Relaxed structures from a DFT study of these cases:
- HfCl4 adsorbed on a full inhibitor layer of butylphosphonic acid (bound by BuPO3H2 + OH* → PC4H10O3* + H2O; 4.5 per nm²) on hydroxylated monoclinic ZrO2(-111), with 4.5 bridging OH per nm²
- the reaction [C4H10O3P]H* + HfCl4 → [C4H10O3P]HfCl3* + HCl at a full inhibitor layer of butylphosphonic acid (bound by BuPO3H2 + OH* → PC4H10O3* + H2O; 4.5 per nm²) on hydroxylated monoclinic ZrO2(-111), with 4.5 bridging OH per nm²
- the reaction O-H* + HfCl4 → O-HfCl3* + HCl at a full inhibitor layer of butylphosphonic acid (bound by BuPO3H2 + OH* → PC4H10O3* + H2O; 4.5 per nm²) on hydroxylated monoclinic ZrO2(-111), with 4.5 bridging OH per nm²
- HfCl4 adsorbed on a full inhibitor layer of butylphosphonic acid (bound by BuPO3H2 + OH* → PC4H10O3* + H2O; 4.5 per nm²), less one molecule per cell, on hydroxylated monoclinic ZrO2(-111), with 4.5 bridging OH per nm²
- the reaction [C4H10O3P]H* + HfCl4 → [C4H10O3P]HfCl3* + HCl at a full inhibitor layer of butylphosphonic acid (bound by BuPO3H2 + OH* → PC4H10O3* + H2O; 4.5 per nm²), less one molecule per cell, on hydroxylated monoclinic ZrO2(-111), with 4.5 bridging OH per nm²
- the reaction O-H* + HfCl4 → O-HfCl3* + HCl at a full inhibitor layer of butylphosphonic acid (bound by BuPO3H2 + OH* → PC4H10O3* + H2O; 4.5 per nm²), less one molecule per cell, on hydroxylated monoclinic ZrO2(-111), with 4.5 bridging OH per nm²

They can include metastable forms and reference structures, such as a clean host or a free molecule. Learned potentials proposed many of the starting structures, and made any amorphous part.

A slab (C24Cl4H66HfO90P6Zr36), relaxed in r2SCAN+rVV10 with the first 45 atoms held:
227
Lattice="11.9703 0 0 -4.9808 11.1149 0 0 0 32.5" pbc="T T F"
H 0.136 2.003 6.001
H 6.455 5.707 6.001
H 0.808 9.414 6
H 7.439 2.711 6.131
H 1.79 6.416 6.131
H -3.862 10.115 6.135
O -0.314 2.757 6.399
O 6.005 6.461 6.4
O 0.357 10.167 6.4
O 7.946 3.331 6.665
O 2.297 7.037 6.664
O -3.355 10.739 6.665
O 10.665 0.424 7.316
O 5.014 4.129 7.315
O -0.636 7.834 7.316
O 4.149 0.677 7.63
O 8.146 0.699 7.563
Zr 9.684 2.355 7.648
O -1.501 4.382 7.631
O 2.496 4.404 7.561
Zr 4.033 6.059 7.648
O -3.155 8.109 7.562
O 4.819 8.087 7.63
Zr -1.617 9.764 7.648
Zr 3.741 2.632 8.046
Zr -1.91 6.337 8.046
Zr 4.411 10.042 8.046
Zr 6.226 0.108 8.101
Zr 0.575 3.813 8.1
Zr 6.894 7.518 8.101
O 1.751 2.014 8.175
O 8.07 5.719 8.178
O 2.42 9.424 8.178
Zr 0.501 0.4 8.405
Zr 6.821 4.106 8.405
Zr 1.17 7.811 8.405
O 5.89 2.14 8.743
O 0.24 5.845 8.743
O 6.559 9.55 8.743
O -0.659 2.231 9.026
O 5.661 5.936 9.027
O 0.01 9.641 9.027
O 8.57 3.07 9.241
O 2.919 6.775 9.241
O -2.731 10.48 9.241
O 3.806 3.038 9.981
O -1.845 6.716 9.991
O 4.465 10.437 9.977
O 6.671 0.193 10.314
O 1.028 3.911 10.323
O 7.352 7.595 10.315
O 0.24 0.31 10.539
O 6.567 4.022 10.543
O 0.908 7.723 10.537
Zr 5.553 2.049 10.881
Zr -0.11 5.753 10.892
Zr 6.21 9.448 10.861
O 4.913 7.867 11.013
O 4.248 0.471 11.05
Zr -0.257 2.337 11.149
O -1.403 4.159 11.063
Zr 6.064 6.042 11.133
Zr 0.389 9.752 11.144
Zr 2.973 7.261 11.242
Zr -2.681 10.959 11.238
Zr 8.619 3.521 11.265
O 9.767 1.718 11.435
O 4.104 5.465 11.431
O -1.552 9.151 11.416
Zr 8.428 0.163 11.583
Zr 2.802 3.876 11.581
Zr -2.836 7.554 11.596
O 1.824 1.874 11.817
O 8.133 5.563 11.861
O 2.422 9.284 11.852
O 7.306 1.983 12.102
O 1.679 5.714 12.104
O -3.979 9.387 12.066
O 4.535 2.962 12.447
O 5.122 10.227 12.435
O -1.111 6.616 12.487
O -0.13 2.832 13.181
O 6.156 6.512 13.167
O 0.42 10.17 13.225
O 8.92 3.641 13.436
O -2.321 11.091 13.443
O 3.336 7.472 13.477
O 8.1 0.019 13.69
O 2.468 3.75 13.717
O -3.193 7.5 13.701
O 0.166 0.183 13.828
Zr 1.538 1.747 13.943
Zr 7.886 5.438 13.972
Zr 2.126 9.187 13.96
O 0.882 7.588 14.155
Zr -3.651 9.505 14.239
O 6.54 3.894 14.278
Zr 2.032 5.779 14.31
Zr 5.242 10.827 14.396
O 5.673 1.465 14.469
Zr 7.649 2.041 14.463
Zr 4.566 3.348 14.462
Zr -1.326 3.635 14.636
Zr -1.107 7.083 14.554
O 6.412 8.925 14.646
O 0.166 5.091 14.663
Zr 5.054 7.28 14.666
O 9.768 1.67 14.757
O 4.096 5.409 14.838
Zr -0.677 11.002 14.774
O -2.335 5.473 15.011
O -1.623 9.096 14.981
O 3.262 1.75 15.154
O 3.911 9.171 15.288
O 6.938 6.342 15.689
O 0.551 1.883 15.85
O 1.209 9.821 15.804
O -3.551 10.641 16.13
O 7.502 0.787 16.27
O 8.178 3.29 16.317
H 3.943 9.181 16.255
H 2.841 2.214 16.45
O 1.986 6.351 16.404
O 5.954 11.098 16.493
P 0.392 0.552 16.638
O -0.504 6.929 16.649
O -1.368 3.556 16.773
O 4.94 3.588 16.764
P 1.449 10.988 16.811
O 4.986 0.408 16.945
O 5.137 7.37 16.914
P 6.473 6.672 17.115
H 9.853 1.048 17.32
P 0.736 6.326 17.292
O 2.685 2.683 17.371
P 9.253 3.13 17.377
H -0.202 4.321 17.369
H 5.927 4.615 17.401
H 7.829 8.575 17.417
O 0.509 4.865 17.815
P 4.02 3.222 17.925
O 6.367 5.357 17.942
H 8.641 7.09 17.872
O 9.437 1.682 17.963
C 7.696 7.639 17.97
H 3.13 8.752 17.981
H 4.093 10.233 17.972
H 4.87 1.355 18.199
H 2.762 0.365 18.361
C 0.655 0.858 18.399
H 0.706 1.942 18.518
H 3.715 5.485 18.451
C 3.291 9.703 18.499
C 2.013 10.535 18.452
H 8.539 5.039 18.559
H 0.765 8.227 18.668
O 4.712 2.137 18.825
C 1.048 7.188 18.84
H 7.163 0.396 18.923
H 11.723 0.518 18.915
C 8.971 4.087 18.86
C 1.895 0.194 18.999
C 3.587 4.561 19.026
H 1.199 10.055 19.001
H -3.229 10.225 19.022
H 2.119 7.164 19.055
H 2.51 4.443 19.185
H 9.97 4.291 19.259
C 7.351 7.901 19.448
H 7.111 3.188 19.508
H 6.882 8.886 19.535
H -0.788 6.478 19.736
H 6.608 7.179 19.81
C 8.108 3.396 19.913
H -2.595 8.445 19.941
H 4.608 8.716 19.857
C 3.764 9.408 19.921
C 0.263 6.606 20.016
H 9.906 0.112 20.173
H 8.553 2.426 20.15
H 5.403 4.734 20.178
H 0.636 5.599 20.225
H 4.299 0.227 20.424
C 2.191 0.707 20.404
H 2.329 1.794 20.357
C 4.331 4.618 20.358
H -3.019 6.802 20.361
C -3.398 7.829 20.359
H 2.97 8.879 20.46
H 3.894 6.698 20.631
C 4.176 10.641 20.714
H 8.308 0.187 20.907
H 4.201 3.673 20.895
C 3.414 0.062 21.041
H 1.309 0.529 21.038
H 7.42 5.127 20.997
Cl -0.61 2.908 21.061
H -0.172 8.403 21.122
C 7.983 4.209 21.196
C 3.827 5.773 21.213
H -1.708 10.1 21.155
C 0.348 7.452 21.28
H 2.761 5.623 21.426
H 8.981 4.529 21.52
H 1.395 7.707 21.481
H 4.597 10.358 21.681
C 8.248 8.273 21.777
H -4.093 9.302 21.784
H 3.617 0.476 22.031
H 6.327 3.065 22.005
H 7.47 7.642 22.217
C 7.318 3.412 22.31
H 5.654 6.129 22.318
H -1.254 6.386 22.286
H -2.849 8.23 22.43
C 4.597 5.936 22.515
C -0.233 6.723 22.483
H 7.915 2.528 22.556
H 0.366 5.836 22.713
H 4.539 5.033 23.126
H 4.209 6.768 23.107
Hf 0.094 2.463 23.2
H 7.204 4.003 23.221
Cl 2.293 3.108 23.445
H -0.249 7.348 23.377
Cl 11.829 0.226 23.704
Cl -1.23 3.66 24.652

A slab (C24Cl4H66HfO90P6Zr36), relaxed in r2SCAN+rVV10 with the first 45 atoms held:
227
Lattice="11.9703 0 0 -4.9808 11.1149 0 0 0 32.5" pbc="T T F"
H 0.136 2.003 6.001
H 6.455 5.707 6.001
H 0.808 9.414 6
H 7.439 2.711 6.131
H 1.79 6.416 6.131
H -3.862 10.115 6.135
O -0.314 2.757 6.399
O 6.005 6.461 6.4
O 0.357 10.167 6.4
O 7.946 3.331 6.665
O 2.297 7.037 6.664
O -3.355 10.739 6.665
O 10.665 0.424 7.316
O 5.014 4.129 7.315
O -0.636 7.834 7.316
O 4.149 0.677 7.63
O 8.146 0.699 7.563
Zr 9.684 2.355 7.648
O -1.501 4.382 7.631
O 2.496 4.404 7.561
Zr 4.033 6.059 7.648
O -3.155 8.109 7.562
O 4.819 8.087 7.63
Zr -1.617 9.764 7.648
Zr 3.741 2.632 8.046
Zr -1.91 6.337 8.046
Zr 4.411 10.042 8.046
Zr 6.226 0.108 8.101
Zr 0.575 3.813 8.1
Zr 6.894 7.518 8.101
O 1.751 2.014 8.175
O 8.07 5.719 8.178
O 2.42 9.424 8.178
Zr 0.501 0.4 8.405
Zr 6.821 4.106 8.405
Zr 1.17 7.811 8.405
O 5.89 2.14 8.743
O 0.24 5.845 8.743
O 6.559 9.55 8.743
O -0.659 2.231 9.026
O 5.661 5.936 9.027
O 0.01 9.641 9.027
O 8.57 3.07 9.241
O 2.919 6.775 9.241
O -2.731 10.48 9.241
O 3.802 3.037 9.98
O -1.848 6.708 9.99
O 4.462 10.433 9.982
O 6.673 0.189 10.315
O 1.026 3.913 10.326
O 7.349 7.592 10.313
O 0.24 0.312 10.54
O 6.566 4.022 10.541
O 0.911 7.723 10.538
Zr 5.551 2.047 10.88
Zr -0.107 5.752 10.893
Zr 6.208 9.449 10.862
O 4.915 7.87 11.032
O 4.248 0.468 11.056
O -1.402 4.158 11.076
Zr 6.063 6.041 11.135
Zr 0.394 9.748 11.141
Zr -0.259 2.34 11.152
Zr 2.97 7.259 11.249
Zr -2.681 10.948 11.231
Zr 8.614 3.519 11.261
O 9.767 1.72 11.432
O 4.102 5.47 11.425
O -1.553 9.142 11.403
Zr 8.43 0.163 11.593
Zr 2.803 3.888 11.581
Zr -2.841 7.551 11.592
O 1.829 1.871 11.812
O 8.125 5.56 11.865
O 2.435 9.282 11.857
O 7.308 1.98 12.096
O 1.676 5.718 12.118
O -3.99 9.383 12.068
O 4.541 2.976 12.437
O 5.146 10.254 12.447
O -1.115 6.613 12.48
O -0.132 2.817 13.197
O 6.142 6.49 13.181
O 0.432 10.157 13.209
O 8.905 3.633 13.434
O -2.344 11.049 13.41
O 3.336 7.47 13.494
O 8.109 0.016 13.706
O 2.461 3.753 13.702
O -3.207 7.491 13.694
O 0.182 0.192 13.908
Zr 1.572 1.733 13.916
Zr 7.87 5.429 13.979
Zr 2.129 9.181 13.969
O 0.88 7.584 14.154
Zr -3.65 9.487 14.244
O 6.533 3.887 14.317
O 5.691 1.456 14.436
Zr 2.019 5.77 14.356
Zr 5.249 10.819 14.415
Zr 7.645 2.043 14.471
Zr 4.541 3.322 14.459
Zr -1.12 7.091 14.539
Zr -1.344 3.642 14.623
O 0.156 5.087 14.693
Zr 5.046 7.269 14.68
O 6.402 8.916 14.654
Zr -0.683 11.007 14.731
O 9.783 1.664 14.781
O 4.076 5.407 14.868
O -1.628 9.096 14.943
O 3.299 1.707 15.05
O -2.34 5.473 15.001
O 3.914 9.172 15.308
O 6.956 6.341 15.716
O 1.234 9.837 15.818
O 0.704 1.852 15.955
O -3.522 10.555 16.193
O 7.438 0.856 16.299
O 8.238 3.304 16.312
H 3.913 9.17 16.275
O 1.897 6.426 16.447
O 10.986 -0.001 16.528
H 1.748 2.82 16.554
O -0.58 7.038 16.63
P 0.463 0.493 16.699
O -1.303 3.525 16.767
O 4.881 3.526 16.767
O 2.37 3.587 16.773
P 1.404 11.022 16.814
O 4.912 0.376 16.894
O 5.107 7.308 16.926
P 6.44 6.604 17.137
H 9.939 1.027 17.299
P 0.64 6.452 17.32
P 9.309 3.106 17.368
H -0.281 4.441 17.416
H 5.847 4.532 17.404
P 3.643 3.367 17.637
H 7.807 8.482 17.576
H 4.196 1.289 17.752
O 9.477 1.65 17.93
O 0.324 5.044 17.94
O 6.324 5.266 17.925
H 3.029 8.797 17.932
H 4.047 10.239 18.03
H 8.527 6.987 18.147
C 7.588 7.551 18.109
O 3.65 1.972 18.316
C 0.724 0.846 18.455
H 1.06 1.884 18.52
H 3.674 5.549 18.485
H 1.064 8.399 18.545
C 3.211 9.714 18.503
C 1.967 10.603 18.466
H 8.456 4.928 18.606
H -2.364 10.936 18.567
C 0.973 7.356 18.827
H 7.171 0.465 18.908
H -0.259 0.817 18.936
C 9.021 4.038 18.871
C 3.474 4.573 18.944
H 1.143 10.173 19.041
H 10.008 4.359 19.219
H 2.401 4.557 19.17
H 1.95 7.027 19.193
C -3.263 11.054 19.174
H -3.692 10.057 19.276
C 7.021 7.815 19.516
H 6.496 8.775 19.506
H 7.327 2.907 19.599
H -1.017 7.671 19.596
H 6.265 7.063 19.774
C -0.088 7.183 19.913
H 4.383 8.545 19.852
C 3.614 9.319 19.921
C 8.304 3.248 19.965
H 5.352 4.444 20.013
H -0.32 6.121 20.027
H 8.882 2.346 20.186
C 4.281 4.369 20.222
H -3.068 8.467 20.327
H 4.982 10.965 20.291
H 2.758 8.856 20.421
H 4.201 0.023 20.464
C 2.099 0.489 20.548
H 2.273 1.565 20.453
H 4.102 3.362 20.617
C 8.073 7.817 20.616
H 8.501 6.814 20.71
H 4 6.409 20.843
C 4.126 10.475 20.766
H 8.338 0.122 20.916
Cl -0.071 3.409 20.99
H 7.424 4.877 21.059
C -1.633 10.953 21.124
H 1.252 0.359 21.238
C 8.115 4.047 21.247
H 0.502 8.817 21.205
H -1.75 9.872 21.222
C 3.882 5.405 21.269
C 0.359 7.731 21.266
H 9.07 4.505 21.534
H 2.81 5.293 21.482
H 1.34 7.307 21.511
H 4.439 10.127 21.752
C 7.486 8.279 21.942
H 7.111 9.303 21.859
H 3.593 0.235 22.111
H 6.643 2.712 22.116
H 6.645 7.647 22.239
H -1.603 7.845 22.185
C 7.596 3.178 22.384
H 5.741 5.476 22.38
H -0.775 6.317 22.447
C -0.627 7.398 22.376
H 8.302 2.372 22.608
C 4.679 5.3 22.56
H 8.22 8.257 22.75
H 4.584 4.305 23.001
Hf 0.12 2.672 23.163
H 7.441 3.752 23.3
H 4.34 6.028 23.301
H -0.281 7.754 23.349
Cl 11.153 0.592 23.472
Cl 2.336 2.631 23.784
Cl -1.009 4.156 24.51

A slab (C24Cl4H66HfO90P6Zr36), relaxed in r2SCAN+rVV10 with the first 45 atoms held:
227
Lattice="11.9703 0 0 -4.9808 11.1149 0 0 0 32.5" pbc="T T F"
H 0.136 2.003 6.001
H 6.455 5.707 6.001
H 0.808 9.414 6
H 7.439 2.711 6.131
H 1.79 6.416 6.131
H -3.862 10.115 6.135
O -0.314 2.757 6.399
O 6.005 6.461 6.4
O 0.357 10.167 6.4
O 7.946 3.331 6.665
O 2.297 7.037 6.664
O -3.355 10.739 6.665
O 10.665 0.424 7.316
O 5.014 4.129 7.315
O -0.636 7.834 7.316
O 4.149 0.677 7.63
O 8.146 0.699 7.563
Zr 9.684 2.355 7.648
O -1.501 4.382 7.631
O 2.496 4.404 7.561
Zr 4.033 6.059 7.648
O -3.155 8.109 7.562
O 4.819 8.087 7.63
Zr -1.617 9.764 7.648
Zr 3.741 2.632 8.046
Zr -1.91 6.337 8.046
Zr 4.411 10.042 8.046
Zr 6.226 0.108 8.101
Zr 0.575 3.813 8.1
Zr 6.894 7.518 8.101
O 1.751 2.014 8.175
O 8.07 5.719 8.178
O 2.42 9.424 8.178
Zr 0.501 0.4 8.405
Zr 6.821 4.106 8.405
Zr 1.17 7.811 8.405
O 5.89 2.14 8.743
O 0.24 5.845 8.743
O 6.559 9.55 8.743
O -0.659 2.231 9.026
O 5.661 5.936 9.027
O 0.01 9.641 9.027
O 8.57 3.07 9.241
O 2.919 6.775 9.241
O -2.731 10.48 9.241
O 3.805 3.037 9.982
O -1.843 6.716 9.989
O 4.465 10.437 9.976
O 6.671 0.193 10.313
O 1.029 3.91 10.324
O 7.351 7.595 10.314
O 0.241 0.313 10.539
O 6.567 4.021 10.542
O 0.908 7.723 10.537
Zr 5.553 2.049 10.881
Zr -0.108 5.751 10.893
Zr 6.21 9.448 10.859
O 4.914 7.867 11.015
O 4.248 0.472 11.053
O -1.401 4.158 11.065
Zr 6.064 6.04 11.13
Zr 0.389 9.752 11.146
Zr -0.255 2.337 11.154
Zr 2.971 7.258 11.242
Zr -2.682 10.963 11.238
Zr 8.62 3.518 11.264
O 9.768 1.717 11.436
O 4.103 5.464 11.428
O -1.552 9.153 11.418
Zr 8.427 0.163 11.583
Zr 2.802 3.877 11.585
Zr -2.835 7.557 11.592
O 1.824 1.876 11.823
O 8.136 5.562 11.855
O 2.422 9.283 11.851
O 7.305 1.983 12.101
O 1.678 5.712 12.11
O -3.979 9.391 12.064
O 5.122 10.228 12.432
O 4.537 2.964 12.45
O -1.109 6.616 12.485
O -0.131 2.833 13.189
O 6.153 6.499 13.162
O 0.421 10.168 13.228
O 8.92 3.635 13.435
O -2.321 11.098 13.445
O 3.335 7.468 13.478
O 8.102 0.018 13.69
O 2.468 3.751 13.72
O -3.191 7.501 13.692
O 0.168 0.188 13.832
Zr 1.542 1.751 13.953
Zr 7.89 5.435 13.962
Zr 2.127 9.183 13.96
O 0.883 7.584 14.157
Zr -3.652 9.505 14.234
O 6.545 3.896 14.293
Zr 2.027 5.777 14.326
Zr 5.243 10.825 14.393
O 5.673 1.463 14.468
Zr 7.65 2.04 14.465
Zr 4.564 3.343 14.466
Zr -1.328 3.634 14.645
Zr -1.111 7.085 14.551
O 6.408 8.927 14.634
O 0.166 5.086 14.672
Zr 5.053 7.277 14.657
O 9.771 1.668 14.761
Zr -0.683 11.009 14.774
O 4.093 5.406 14.85
O -2.333 5.469 15.004
O -1.623 9.098 14.972
O 3.259 1.76 15.174
O 3.913 9.168 15.288
O 6.985 6.393 15.667
O 1.226 9.8 15.812
O 0.563 1.876 15.871
O -3.553 10.627 16.125
O 7.502 0.781 16.267
O 8.194 3.274 16.32
H 3.939 9.179 16.255
O 1.955 6.349 16.425
H 2.775 2.32 16.521
O 5.954 11.086 16.487
P 0.392 0.538 16.64
O -0.532 6.94 16.644
O -1.357 3.549 16.79
O 4.997 3.552 16.758
P 1.458 10.973 16.808
O 4.987 0.378 16.934
O 5.13 7.325 16.892
P 6.494 6.681 17.089
H 9.866 1.019 17.315
P 0.7 6.343 17.307
O 2.68 2.821 17.412
P 9.266 3.105 17.383
H -0.216 4.331 17.414
H 6.02 4.601 17.352
H 7.786 8.618 17.445
P 4.084 3.223 17.931
O 0.465 4.901 17.876
O 6.456 5.345 17.885
O 9.451 1.653 17.959
C 7.607 7.705 18.02
H 3.089 8.721 17.98
H 4.834 1.288 18.134
H 8.566 7.18 18.087
H 4.106 10.161 18.072
C 0.648 0.804 18.407
H 2.779 0.507 18.476
H 3.55 5.429 18.534
C 3.256 9.649 18.537
C 2.014 10.537 18.457
H 0.693 1.883 18.571
H 8.611 5.02 18.587
H 1.065 8.286 18.565
O 4.694 2.062 18.789
C 1.012 7.233 18.83
H -3.112 10.168 18.752
H 7.201 0.4 18.909
H 11.718 0.436 18.908
C 8.94 4.024 18.878
C 1.891 0.124 18.976
H 1.175 10.107 19.012
C 3.873 4.548 19.098
H 7.021 3.078 19.197
H 2 6.938 19.196
H 9.902 4.131 19.388
C 7.008 8.001 19.41
H 6.538 8.989 19.39
H 4.87 4.765 19.488
H -1.019 7.368 19.541
H 6.202 7.292 19.634
C 7.912 3.338 19.777
H 1.893 4.201 19.882
C -0.049 7.01 19.908
H 4.373 8.499 19.957
C 3.62 9.291 19.977
H 8.333 2.391 20.128
H -0.164 5.936 20.087
C 2.925 4.194 20.245
H 5.003 10.933 20.309
H -3.162 8.665 20.377
C 2.017 0.332 20.48
H 8.504 6.948 20.532
C 8.017 7.93 20.545
H 2.742 8.866 20.472
H 4.171 0.425 20.636
H 3.136 3.177 20.591
H 7.007 5.093 20.623
H 1.905 1.396 20.709
H -1.462 9.905 20.719
C 4.139 10.468 20.792
H 8.36 0.13 20.912
C 7.496 4.178 20.977
H -3.799 10.944 20.986
C -1.636 10.94 21.024
H 2.973 6.181 21.078
H 0.399 8.781 21.062
C 0.294 7.702 21.224
Cl -0.857 2.655 21.306
H 5.672 3.073 21.366
C 3.092 5.147 21.422
H 8.39 4.502 21.526
H 1.273 7.353 21.565
H 4.118 5.072 21.797
H 4.437 10.149 21.793
C 6.564 3.406 21.903
C 7.358 8.164 21.897
H 6.857 9.136 21.924
H -1.704 7.879 22.045
H 6.601 7.399 22.097
H -1.6 10.974 22.116
H 1.078 4.951 22.186
H 7.059 2.513 22.294
C -0.74 7.445 22.311
C 2.106 4.853 22.542
H -0.891 6.372 22.461
H 8.081 8.14 22.714
H 6.246 4.009 22.756
H 2.238 3.83 22.91
H -0.434 7.874 23.267
H 2.229 5.529 23.39
Hf -0.832 2.216 23.563
Cl 0.999 0.911 24.06
Cl 9.217 1.093 24.149
Cl -0.761 4.191 24.744

A slab (C24H66O90P6Zr36), relaxed in r2SCAN+rVV10 with the first 45 atoms held:
222
Lattice="11.9703 0 0 -4.9808 11.1149 0 0 0 32.5" pbc="T T F"
H 0.136 2.003 6.001
H 6.455 5.707 6.001
H 0.808 9.414 6
H 7.439 2.711 6.131
H 1.79 6.416 6.131
H -3.862 10.115 6.135
O -0.314 2.757 6.399
O 6.005 6.461 6.4
O 0.357 10.167 6.4
O 7.946 3.331 6.665
O 2.297 7.037 6.664
O -3.355 10.739 6.665
O 10.665 0.424 7.316
O 5.014 4.129 7.315
O -0.636 7.834 7.316
O 4.149 0.677 7.63
O 8.146 0.699 7.563
Zr 9.684 2.355 7.648
O -1.501 4.382 7.631
O 2.496 4.404 7.561
Zr 4.033 6.059 7.648
O -3.155 8.109 7.562
O 4.819 8.087 7.63
Zr -1.617 9.764 7.648
Zr 3.741 2.632 8.046
Zr -1.91 6.337 8.046
Zr 4.411 10.042 8.046
Zr 6.226 0.108 8.101
Zr 0.575 3.813 8.1
Zr 6.894 7.518 8.101
O 1.751 2.014 8.175
O 8.07 5.719 8.178
O 2.42 9.424 8.178
Zr 0.501 0.4 8.405
Zr 6.821 4.106 8.405
Zr 1.17 7.811 8.405
O 5.89 2.14 8.743
O 0.24 5.845 8.743
O 6.559 9.55 8.743
O -0.659 2.231 9.026
O 5.661 5.936 9.027
O 0.01 9.641 9.027
O 8.57 3.07 9.241
O 2.919 6.775 9.241
O -2.731 10.48 9.241
O 3.801 3.032 9.981
O -1.847 6.71 9.989
O 4.462 10.434 9.981
O 6.673 0.189 10.317
O 1.027 3.91 10.326
O 7.349 7.591 10.311
O 0.24 0.313 10.541
O 6.566 4.02 10.542
O 0.911 7.722 10.538
Zr 5.55 2.047 10.883
Zr -0.108 5.753 10.893
Zr 6.207 9.449 10.863
O 4.918 7.867 11.034
O 4.25 0.467 11.07
O -1.401 4.158 11.078
Zr 6.066 6.04 11.133
Zr 0.398 9.745 11.141
Zr -0.259 2.341 11.157
Zr 2.972 7.256 11.248
Zr -2.684 10.949 11.234
Zr 8.617 3.52 11.262
O 9.766 1.721 11.43
O 4.101 5.466 11.419
O -1.552 9.144 11.405
Zr 8.432 0.16 11.594
Zr 2.802 3.883 11.583
Zr -2.841 7.553 11.591
O 1.822 1.871 11.823
O 8.129 5.56 11.863
O 2.442 9.277 11.855
O 7.309 1.982 12.103
O 1.677 5.715 12.115
O -3.991 9.384 12.066
O 4.539 2.977 12.436
O 5.145 10.256 12.443
O -1.111 6.618 12.478
O -0.144 2.815 13.21
O 6.142 6.473 13.177
O 0.443 10.143 13.215
O 8.904 3.639 13.435
O -2.359 11.053 13.415
O 3.343 7.461 13.492
O 8.109 0.008 13.709
O 2.458 3.752 13.711
O -3.205 7.49 13.691
O 0.18 0.181 13.92
Zr 1.552 1.733 13.933
Zr 7.872 5.429 13.981
Zr 2.143 9.17 13.974
O 0.89 7.58 14.154
O 6.535 3.883 14.349
Zr 2.023 5.766 14.348
Zr -3.655 9.481 14.254
O 5.687 1.451 14.414
Zr 5.243 10.814 14.419
Zr 7.65 2.046 14.461
Zr 4.538 3.313 14.462
Zr -1.112 7.095 14.534
Zr -1.352 3.648 14.644
O 6.397 8.905 14.626
O 0.154 5.086 14.682
Zr 5.054 7.263 14.682
Zr -0.691 11.014 14.701
O 9.782 1.661 14.769
O 4.083 5.394 14.878
O -1.62 9.101 14.935
O -2.335 5.486 15.01
O 3.28 1.713 15.058
O 3.929 9.156 15.315
O 6.953 6.356 15.698
O 1.34 9.785 15.869
O 0.706 1.786 15.981
O -3.573 10.479 16.238
O 7.426 0.884 16.297
O 8.324 3.348 16.275
H 3.921 9.141 16.281
O 1.918 6.361 16.438
O 5.953 11.091 16.524
O -0.537 7.069 16.609
P 0.42 0.434 16.723
H 1.689 2.721 16.675
O 4.902 0.312 16.811
O 4.768 3.41 16.752
O -1.228 3.515 16.793
P 1.417 11.015 16.806
O 5.122 7.32 16.93
O 2.243 3.475 17.07
P 6.417 6.548 17.126
H 9.851 1.074 17.345
H 5.704 4.466 17.279
P 0.674 6.487 17.32
P 9.356 3.17 17.375
H -0.22 4.484 17.497
H 4.188 1.125 17.725
P 3.616 3.202 17.73
O 6.224 5.168 17.807
H 7.744 8.377 17.809
H 8.58 6.842 17.945
O 9.445 1.722 17.981
O 0.299 5.142 18.037
C 7.63 7.346 18.157
H 3.98 10.525 18.244
O 3.661 1.776 18.343
H 1.309 8.464 18.37
C 0.596 0.807 18.481
C 1.846 10.783 18.531
H 1.045 1.8 18.555
H 7.984 4.537 18.672
H 9.656 5.085 18.682
H 3.56 5.34 18.712
C 9.012 4.207 18.801
C 1.047 7.484 18.754
H 3.164 9.075 18.784
H 6.818 0.712 18.876
H 11.544 0.909 18.855
C 3.19 10.162 18.904
H 1.017 10.291 19.04
H -2.582 10.866 19.007
C 3.727 4.331 19.105
H 1.935 7.061 19.233
H -1.002 7.946 19.155
H -4.052 9.968 19.34
C -3.606 10.964 19.375
H 4.763 4.294 19.452
C 7.268 7.265 19.646
C -0.142 7.561 19.712
H -0.801 2.8 19.872
H 6.813 6.294 19.867
H 6.502 8.012 19.864
H 1.746 4.17 19.954
H -0.404 6.544 20.021
H 8.663 2.638 20.237
C 9.193 3.594 20.19
H 5.64 10.021 20.214
C 2.783 3.99 20.255
H -2.979 8.374 20.308
C 3.541 10.514 20.346
H 8.668 0.482 20.406
H -2.804 6.641 20.432
H 2.873 2.924 20.485
C -1.331 3.395 20.622
H -0.825 4.367 20.642
C 8.455 7.461 20.578
H 0.224 9.461 20.685
C 1.371 0.383 20.811
H 1.407 1.475 20.771
H 4.635 8.712 20.843
H 8.697 4.252 20.913
C 4.779 9.796 20.851
C 0.075 8.412 20.961
H 2.686 10.281 20.992
H 3.482 0.164 21.218
H 0.415 0.14 21.287
H 3.043 5.858 21.294
H 2.182 8.003 21.324
C 3.118 4.787 21.51
H -0.85 8.393 21.544
C -2.456 11.004 21.67
H 4.165 4.604 21.779
C 1.223 7.947 21.843
H -2.47 9.92 21.783
H 5.032 10.091 21.872
H 10.259 1.736 21.96
C 10.731 2.722 21.984
C 8.023 7.521 22.036
H 1.075 6.911 22.156
H 7.356 8.37 22.209
H -0.205 2.586 22.302
H 7.484 6.614 22.322
H 1.167 4.598 22.435
H 2.488 0.325 22.671
H 10.22 3.315 22.748
C 2.217 4.424 22.68
H -3.093 7.624 22.709
H 1.304 8.559 22.744
H 2.321 3.365 22.935
H 2.454 5.008 23.572
